Relaxed point defects in Li4MgSnGa2O8 (C2/m)

Each is one defect in a periodic cell, named by the atoms that it adds and removes. Nearby atoms may have rearranged, and its site needn't be the most stable one. Unless it was free, the lattice is the bulk crystal's, which may come from another functional.

One interstitial H atom (Ga12HLi24Mg6O48Sn6, charge +1), loosely relaxed in r2SCAN:
97
Lattice="1.7175 8.8302 4.8995 -1.7175 8.8302 -4.8995 -10.3001 0 -0.001" pbc="T T T"
Li -1.71 8.83 -4.825
O -5.115 8.83 -3.866
O -2.667 7.324 -3.706
O -7.798 7.403 -3.718
O -10.23 8.83 -3.716
O -7.797 10.257 -3.718
O -2.666 10.334 -3.705
Li -8.519 5.855 -2.462
Sn -3.425 5.897 -2.451
Li -6.118 7.248 -2.486
Sn -8.584 8.83 -2.46
Li -6.119 10.413 -2.486
Li -8.52 11.805 -2.461
Sn -3.426 11.762 -2.454
Li -10.899 6.993 -2.403
Li -3.859 8.83 -2.44
Li -10.9 10.663 -2.407
H -1.851 8.83 -2.077
O -6.929 2.942 -1.185
O -9.36 4.361 -1.186
O -4.208 4.473 -1.192
O -1.777 5.888 -1.175
O -4.191 7.317 -1.171
O -9.36 7.403 -1.193
O -6.936 8.83 -1.186
O -9.36 10.258 -1.193
O -4.191 10.344 -1.171
O -1.777 11.772 -1.176
O -4.207 13.187 -1.192
O -9.36 13.298 -1.186
O -6.929 14.718 -1.185
O -1.776 2.936 -1.072
O -6.925 5.889 -1.079
O -1.727 8.83 -1.113
O -6.925 11.771 -1.079
O -1.776 14.724 -1.072
Ga -7.724 1.465 -0.006
Ga -2.576 1.468 -0.013
Mg -10.296 2.935 0
Li -5.16 2.948 -0.013
Ga -7.725 4.419 -0.002
Ga -2.579 4.396 -0.004
Mg -5.16 5.878 -0.005
Li 0.009 5.866 0.038
Ga -2.61 7.288 0.042
Ga -7.715 7.357 -0.001
Mg -10.252 8.83 0.004
Li -5.173 8.83 0.047
Ga -7.715 10.304 0
Ga -2.61 10.372 0.043
Mg -5.161 11.782 -0.004
Li 0.008 11.794 0.037
Ga -7.725 13.241 -0.001
Ga -2.579 13.264 -0.003
Mg -10.296 14.725 0
Li -5.159 14.712 -0.014
Ga -7.725 16.194 -0.006
Ga -2.576 16.193 -0.014
O -8.514 2.95 1.062
O -3.388 5.852 1.085
O -0.962 7.424 1.129
O -8.516 8.83 1.066
O -3.344 8.829 1.123
O -0.962 10.236 1.129
O -3.388 11.808 1.085
O -8.514 14.71 1.062
O -3.372 2.934 1.181
O -0.936 4.36 1.185
O -6.088 4.466 1.179
O -8.523 5.895 1.181
O -6.08 7.306 1.182
O -6.08 10.354 1.182
O -8.523 11.765 1.181
O -6.087 13.195 1.179
O -0.936 13.3 1.185
O -3.371 14.726 1.181
Li -4.272 4.446 2.443
Li 0.81 4.535 2.445
Sn -6.867 5.886 2.444
Sn -1.712 8.83 2.435
Sn -6.867 11.774 2.442
Li 0.808 13.122 2.445
Li -4.272 13.213 2.443
Li -1.737 5.877 2.466
Li -4.302 7.348 2.48
Li -9.39 7.401 2.481
Li -6.855 8.83 2.454
Li -9.388 10.257 2.482
Li -4.302 10.311 2.48
Li -1.737 11.783 2.466
O -7.644 7.307 3.712
O -2.499 7.407 3.686
O -0.062 8.831 3.694
O -2.499 10.253 3.686
O -7.644 10.353 3.712
O -5.205 8.83 3.825
Mg -3.436 8.83 4.886

One interstitial H atom (Ga12HLi24Mg6O48Sn6, charge -1), loosely relaxed in r2SCAN:
97
Lattice="1.7175 8.8302 4.8995 -1.7175 8.8302 -4.8995 -10.3001 0 -0.001" pbc="T T T"
O -2.763 10.204 -3.851
O -5.139 8.778 -3.839
O -2.662 7.309 -3.721
O -7.822 7.395 -3.721
O -10.237 8.836 -3.721
O -7.773 10.232 -3.73
H -1.497 11.754 -2.873
Li -8.598 5.886 -2.468
Li -6.009 7.372 -2.474
Sn -8.575 8.832 -2.464
Li -3.458 8.855 -2.484
Li -5.939 10.328 -2.477
Li -8.574 11.772 -2.494
Sn -3.237 11.774 -2.475
Li -0.898 4.399 -2.419
Sn -3.446 5.916 -2.437
Li -0.865 7.345 -2.447
Li -0.854 10.185 -2.388
Li -11.119 13.292 -2.349
O -6.894 2.944 -1.269
O -9.358 4.366 -1.211
O -4.224 4.484 -1.17
O -1.795 5.944 -1.206
O -4.236 7.338 -1.191
O -9.369 7.416 -1.195
O -6.93 8.829 -1.192
O -9.37 10.246 -1.201
O -4.164 10.379 -1.213
O -4.168 13.17 -1.215
O -9.371 13.301 -1.2
O -6.932 14.72 -1.191
O -1.79 2.943 -1.094
O -6.93 5.902 -1.076
O -1.773 8.855 -1.054
O -6.938 11.774 -1.087
O -1.775 14.697 -1.051
O -1.762 11.783 -0.788
Ga -7.692 1.466 -0.05
Ga -7.692 4.425 -0.05
Ga -2.609 1.472 0.001
Li -5.149 2.946 0.008
Mg 0.012 2.943 0.036
Ga -2.608 4.415 0.003
Mg -5.157 5.915 -0.004
Li -0.041 5.872 0.005
Ga -7.741 7.363 -0.004
Ga -2.573 7.371 -0.008
Li -5.152 8.84 -0.02
Mg -0.006 8.838 0.012
Ga -7.732 10.306 -0.018
Mg -5.143 11.775 -0.046
Ga -7.733 13.243 -0.017
Li -5.155 14.709 -0.022
Mg -0.009 14.711 0.014
Ga -7.741 16.187 -0.004
Ga -2.575 16.18 -0.007
Mg -5.158 17.634 -0.005
Ga -2.598 10.324 0.07
Li -0.035 11.771 0.084
Ga -2.604 13.23 0.071
O -8.352 2.947 0.946
O -1.042 4.506 1.052
O -3.418 5.94 1.06
O -8.526 8.832 1.052
O -6.103 10.349 1.149
O -6.103 13.199 1.149
O -8.528 14.718 1.054
O -3.332 2.943 1.207
O -6.055 4.488 1.17
O -8.518 5.882 1.177
O -6.104 7.324 1.179
O -0.944 7.409 1.177
O -3.381 8.841 1.188
O -8.532 11.774 1.164
O -3.473 11.774 1.174
O -3.383 14.708 1.191
O -0.921 10.225 1.257
O -0.921 13.325 1.261
Li -4.22 4.392 2.424
Sn -6.858 5.887 2.436
Li -1.734 5.859 2.418
Li -4.29 7.344 2.425
Li -6.881 8.832 2.431
Li -4.268 10.365 2.431
Sn -6.868 11.774 2.424
Li -4.269 13.185 2.434
Li 0.84 7.348 2.451
Sn -1.729 8.802 2.461
Li 0.822 10.313 2.479
Li -1.701 11.775 2.475
O -7.652 7.302 3.707
O -2.52 7.381 3.707
O -0.078 8.773 3.69
O -2.506 10.236 3.728
O -7.641 10.352 3.689
O -5.214 8.817 3.824
Li 1.673 8.842 4.891

One interstitial H atom (Ga12HLi24Mg6O48Sn6, charge +1), loosely relaxed in HSE06:
97
Lattice="1.7175 8.8302 4.8995 -1.7175 8.8302 -4.8995 -10.3001 0 -0.001" pbc="T T T"
Li -1.709 8.83 -4.817
O -5.107 8.83 -3.875
O -2.674 7.32 -3.704
O -7.804 7.408 -3.715
O -10.22 8.831 -3.717
O -7.804 10.252 -3.715
O -2.674 10.34 -3.704
Li -8.518 5.854 -2.461
Sn -3.427 5.897 -2.455
Li -6.123 7.244 -2.488
Sn -8.581 8.83 -2.461
Li -6.123 10.416 -2.488
Li -8.519 11.806 -2.461
Sn -3.427 11.763 -2.455
Li -10.894 6.984 -2.4
Li -3.862 8.83 -2.441
Li -10.895 10.673 -2.403
H -1.847 8.829 -2.069
O -6.934 2.941 -1.189
O -9.354 4.356 -1.188
O -4.2 4.478 -1.195
O -1.785 5.887 -1.178
O -4.183 7.312 -1.175
O -9.353 7.408 -1.198
O -6.944 8.83 -1.189
O -9.353 10.253 -1.198
O -4.183 10.348 -1.175
O -1.785 11.773 -1.178
O -4.2 13.182 -1.195
O -9.354 13.304 -1.188
O -6.934 14.719 -1.189
O -1.781 2.937 -1.066
O -6.93 5.889 -1.071
O -1.729 8.83 -1.11
O -6.93 11.772 -1.071
O -1.781 14.723 -1.066
Ga -7.724 1.466 -0.008
Ga -2.576 1.468 -0.016
Mg -10.297 2.934 0
Li -5.16 2.948 -0.014
Ga -7.726 4.416 -0.003
Ga -2.579 4.393 -0.002
Mg -5.16 5.877 -0.005
Li 0.009 5.865 0.04
Ga -2.612 7.288 0.045
Ga -7.716 7.358 -0.002
Mg -10.254 8.83 0.002
Li -5.175 8.83 0.047
Ga -7.716 10.302 -0.002
Ga -2.612 10.372 0.044
Mg -5.16 11.783 -0.005
Li 0.009 11.794 0.039
Ga -7.726 13.245 -0.004
Ga -2.579 13.267 -0.002
Mg -10.297 14.726 0
Li -5.16 14.712 -0.015
Ga -7.724 16.194 -0.008
Ga -2.576 16.192 -0.016
O -8.511 2.948 1.057
O -3.384 5.851 1.078
O -0.971 7.429 1.131
O -8.514 8.83 1.06
O -3.34 8.83 1.125
O -0.971 10.231 1.13
O -3.384 11.809 1.078
O -8.51 14.713 1.057
O -3.364 2.933 1.184
O -0.942 4.355 1.189
O -6.097 4.471 1.183
O -8.515 5.895 1.185
O -6.088 7.3 1.186
O -6.088 10.36 1.186
O -8.515 11.765 1.184
O -6.097 13.189 1.183
O -0.942 13.305 1.189
O -3.364 14.727 1.184
Li -4.27 4.45 2.443
Li 0.806 4.543 2.445
Sn -6.864 5.886 2.448
Sn -1.715 8.83 2.433
Sn -6.864 11.775 2.448
Li 0.804 13.115 2.444
Li -4.27 13.21 2.443
Li -1.738 5.876 2.466
Li -4.304 7.348 2.483
Li -9.383 7.405 2.483
Li -6.855 8.83 2.455
Li -9.382 10.253 2.484
Li -4.305 10.312 2.483
Li -1.738 11.784 2.466
O -7.637 7.303 3.708
O -2.492 7.412 3.681
O -0.069 8.83 3.686
O -2.492 10.248 3.681
O -7.637 10.357 3.708
O -5.207 8.83 3.83
Mg -3.435 8.83 4.886

One interstitial H atom (Ga12HLi24Mg6O48Sn6, charge -1), loosely relaxed in HSE06:
97
Lattice="1.7175 8.8302 4.8995 -1.7175 8.8302 -4.8995 -10.3001 0 -0.001" pbc="T T T"
O -5.135 8.775 -3.846
O -2.766 10.213 -3.849
O -2.669 7.306 -3.718
O -7.827 7.398 -3.719
O -10.23 8.835 -3.715
O -7.778 10.227 -3.726
H -1.522 11.755 -2.857
Li -8.6 5.883 -2.471
Li -6.007 7.376 -2.476
Sn -8.575 8.831 -2.465
Li -3.461 8.855 -2.487
Li -5.942 10.33 -2.479
Li -8.576 11.772 -2.498
Sn -3.219 11.773 -2.476
Li -0.903 4.393 -2.418
Sn -3.443 5.919 -2.436
Li -0.859 7.338 -2.444
Li -0.849 10.176 -2.377
Li -11.115 13.304 -2.342
O -6.899 2.944 -1.274
O -9.354 4.359 -1.219
O -4.213 4.489 -1.172
O -1.8 5.948 -1.21
O -4.23 7.335 -1.197
O -9.359 7.419 -1.201
O -6.938 8.828 -1.198
O -9.364 10.238 -1.207
O -4.155 10.387 -1.223
O -4.158 13.161 -1.224
O -9.366 13.309 -1.207
O -6.94 14.719 -1.197
O -1.795 2.944 -1.092
O -6.934 5.901 -1.07
O -6.945 11.775 -1.083
O -1.776 8.854 -1.045
O -1.778 14.697 -1.043
O -1.758 11.782 -0.782
Ga -7.693 1.465 -0.05
Ga -7.694 4.427 -0.052
Li -0.048 0.014 -0.005
Ga -2.611 1.473 -0.003
Li -5.144 2.945 0.014
Mg 0.008 2.944 0.031
Ga -2.609 4.415 0
Mg -5.156 5.916 -0.004
Li -0.043 5.87 0.009
Ga -7.741 7.363 -0.005
Ga -2.572 7.37 -0.009
Li -5.155 8.842 -0.019
Mg -0.006 8.835 0.013
Ga -7.735 10.306 -0.021
Mg -5.144 11.775 -0.049
Ga -7.735 13.243 -0.02
Li -5.157 14.708 -0.021
Mg -0.008 14.714 0.014
Ga -7.742 16.187 -0.006
Ga -2.573 16.18 -0.008
Mg -5.157 17.633 -0.006
Ga -2.598 10.32 0.074
Li -0.038 11.771 0.092
Ga -2.603 13.234 0.075
O -8.357 2.948 0.94
O -8.524 8.83 1.043
O -8.525 14.719 1.044
O -1.046 4.497 1.054
O -3.415 5.942 1.053
O -6.114 10.356 1.148
O -6.115 13.193 1.148
O -3.32 2.943 1.216
O -6.06 4.493 1.174
O -8.51 5.884 1.183
O -6.108 7.321 1.182
O -0.951 7.412 1.18
O -3.374 8.844 1.195
O -8.526 11.775 1.167
O -3.474 11.774 1.171
O -3.375 14.705 1.198
O -0.926 10.217 1.265
O -0.925 13.332 1.268
Li -4.223 4.389 2.422
Sn -6.858 5.888 2.435
Li -1.736 5.859 2.416
Li -4.288 7.34 2.423
Li -6.883 8.835 2.428
Li -4.264 10.38 2.43
Sn -6.869 11.775 2.423
Li -4.264 13.169 2.432
Li 0.843 7.353 2.454
Sn -1.726 8.799 2.461
Li 0.818 10.318 2.481
Li -1.694 11.775 2.478
O -7.643 7.299 3.7
O -2.514 7.384 3.701
O -0.083 8.769 3.686
O -2.497 10.229 3.726
O -7.636 10.36 3.682
O -5.218 8.818 3.831

One interstitial H atom (Ga12HLi24Mg6O48Sn6, atomic moments summing to 0.8 μB), loosely relaxed in HSE06:
97
Lattice="1.7175 8.8302 4.8995 -1.7175 8.8302 -4.8995 -10.3001 0 -0.001" pbc="T T T"
Li -1.712 8.843 -4.813
O -5.107 8.838 -3.866
O -2.67 7.328 -3.697
O -7.799 7.416 -3.713
O -10.2 8.839 -3.736
O -7.801 10.255 -3.707
O -2.669 10.345 -3.702
Li -8.501 5.861 -2.455
Sn -3.426 5.895 -2.456
Li -6.102 7.264 -2.486
Sn -8.582 8.834 -2.455
Li -8.536 11.805 -2.453
Sn -3.435 11.77 -2.453
Li -3.858 8.872 -2.422
Li -6.079 10.415 -2.449
Li -10.962 10.638 -2.396
Li -10.876 6.955 -2.303
H -1.837 8.556 -2.194
O -1.573 8.51 -1.266
O -4.375 10.396 -1.271
O -1.748 11.934 -1.252
O -6.933 2.943 -1.189
O -9.347 4.359 -1.179
O -4.218 4.474 -1.208
O -1.79 5.804 -1.185
O -4.189 7.315 -1.181
O -9.302 7.386 -1.191
O -6.947 8.837 -1.185
O -9.369 10.25 -1.196
O -4.218 13.215 -1.2
O -9.352 13.323 -1.177
O -6.932 14.733 -1.188
O -1.775 2.925 -1.073
O -6.917 5.882 -1.066
O -6.968 11.791 -1.057
O -1.772 14.77 -1.069
Ga -7.72 1.472 -0.006
Ga -2.576 1.475 -0.011
Li -5.147 2.946 -0.014
Mg 0.001 2.937 0.007
Ga -7.721 4.416 0.003
Ga -2.579 4.389 -0.007
Mg -5.153 5.879 -0.004
Ga -2.6 7.302 0.025
Ga -7.707 7.36 -0.002
Mg -10.264 8.821 -0.008
Li -5.162 8.854 0.03
Ga -7.726 10.306 0.001
Mg -5.182 11.803 -0.02
Li -0.012 11.8 0.031
Ga -7.737 13.259 0.007
Ga -2.574 13.301 -0.028
Mg -10.295 14.743 0.007
Li -5.15 14.725 -0.025
Ga -7.722 16.202 -0.008
Ga -2.572 16.208 -0.004
Li 0.003 5.853 0.071
Ga -2.616 10.399 0.076
O -8.505 2.942 1.057
O -3.383 5.851 1.062
O -0.96 7.42 1.134
O -8.509 8.829 1.06
O -3.402 11.856 1.075
O -8.508 14.731 1.065
O -3.368 2.953 1.154
O -0.949 4.361 1.177
O -6.095 4.474 1.19
O -8.511 5.89 1.192
O -6.092 7.301 1.185
O -3.378 8.748 1.212
O -0.876 10.229 1.219
O -6.093 10.369 1.188
O -8.519 11.776 1.195
O -6.108 13.198 1.189
O -0.938 13.311 1.181
O -3.362 14.742 1.185
Li -4.254 4.47 2.436
Sn -1.711 8.82 2.446
Li -4.245 13.191 2.442
Li 0.782 4.549 2.46
Sn -6.862 5.89 2.453
Li -1.745 5.884 2.455
Li -9.384 7.423 2.496
Li -4.295 7.376 2.46
Li -6.866 8.837 2.456
Li -4.318 10.276 2.487
Li 0.862 10.271 2.457
Sn -6.867 11.779 2.454
Li -1.724 11.776 2.468
Li 0.773 13.094 2.456
O -7.634 7.314 3.706
O -2.486 7.409 3.706
O -0.064 8.83 3.713
O -2.498 10.251 3.689
O -7.636 10.361 3.709
O -5.203 8.838 3.83
Mg -3.429 8.837 4.892
